Relaxed surfaces of W12S24Mg9Br16O2H2 (P3)

Miller indices refer to the conventional cell with roughly a = 6.4 Å, c = 39.7 Å. A slab's termination, or an adsorbate's site, needn't be the most stable one. Unless it was free, the lattice is the bulk crystal's, which may come from another functional.

A (0001) slab (16 Br, 2 H, 9 Mg, 2 O, 24 S and 12 W atoms), relaxed in r2SCAN with the first 41 atoms held:
65
Lattice="6.3996 0 0 -3.1998 5.5422 0 0 0 51.1295" pbc="T T F"
Br 4.265 0.002 14.261
Br 1.069 1.848 14.261
Br 4.265 3.692 14.261
Mg 2.134 0.001 15.822
Mg 5.332 1.847 15.822
Mg 2.134 3.694 15.822
Br 0 0 17.362
Br 3.2 1.847 17.367
Br 0 3.695 17.362
Br 0.997 1.847 20.93
Br -2.098 3.755 20.93
Br 1.102 5.482 20.93
Mg 2.227 0.163 22.49
Mg 5.145 1.847 22.49
Mg 2.227 3.532 22.49
O 3.2 1.847 23.314
Br 0 0 24.036
Br 0 3.695 24.036
H 3.2 1.847 24.279
Br 1.001 1.848 27.561
Br -2.1 3.751 27.561
Br 1.099 5.485 27.561
Mg 2.229 0.167 29.123
Mg 5.141 1.847 29.123
Mg 2.229 3.528 29.123
O 3.2 1.847 29.953
Br 0 0 30.664
Br 0 3.695 30.664
H 3.2 1.847 30.918
S 0 1.846 34.141
S 3.2 1.847 34.135
S -1.601 4.619 34.141
S 1.601 4.619 34.141
W 0 0 35.695
W -1.598 2.772 35.691
W 1.598 2.772 35.691
W 0 5.54 35.691
S 0 1.849 37.247
S 3.2 1.847 37.242
S -1.599 4.618 37.247
S 1.599 4.618 37.247
S -0.001 1.848 7.367
S 3.2 1.847 7.367
S -1.599 4.619 7.367
S 1.6 4.618 7.367
W 0 0 8.919
W 3.201 0 8.919
W -1.601 2.772 8.919
W 1.6 2.77 8.919
S -0.002 1.847 10.471
S 3.2 1.847 10.474
S -1.599 4.62 10.471
S 1.601 4.617 10.471
S 0 0 40.654
S 3.2 0 40.654
S -1.6 2.771 40.654
S 1.6 2.771 40.654
W 0 1.847 42.207
W 3.2 1.847 42.207
W -1.6 4.619 42.207
W 1.6 4.619 42.207
S 0 0 43.76
S 3.2 0 43.76
S -1.6 2.771 43.76
S 1.6 2.771 43.76
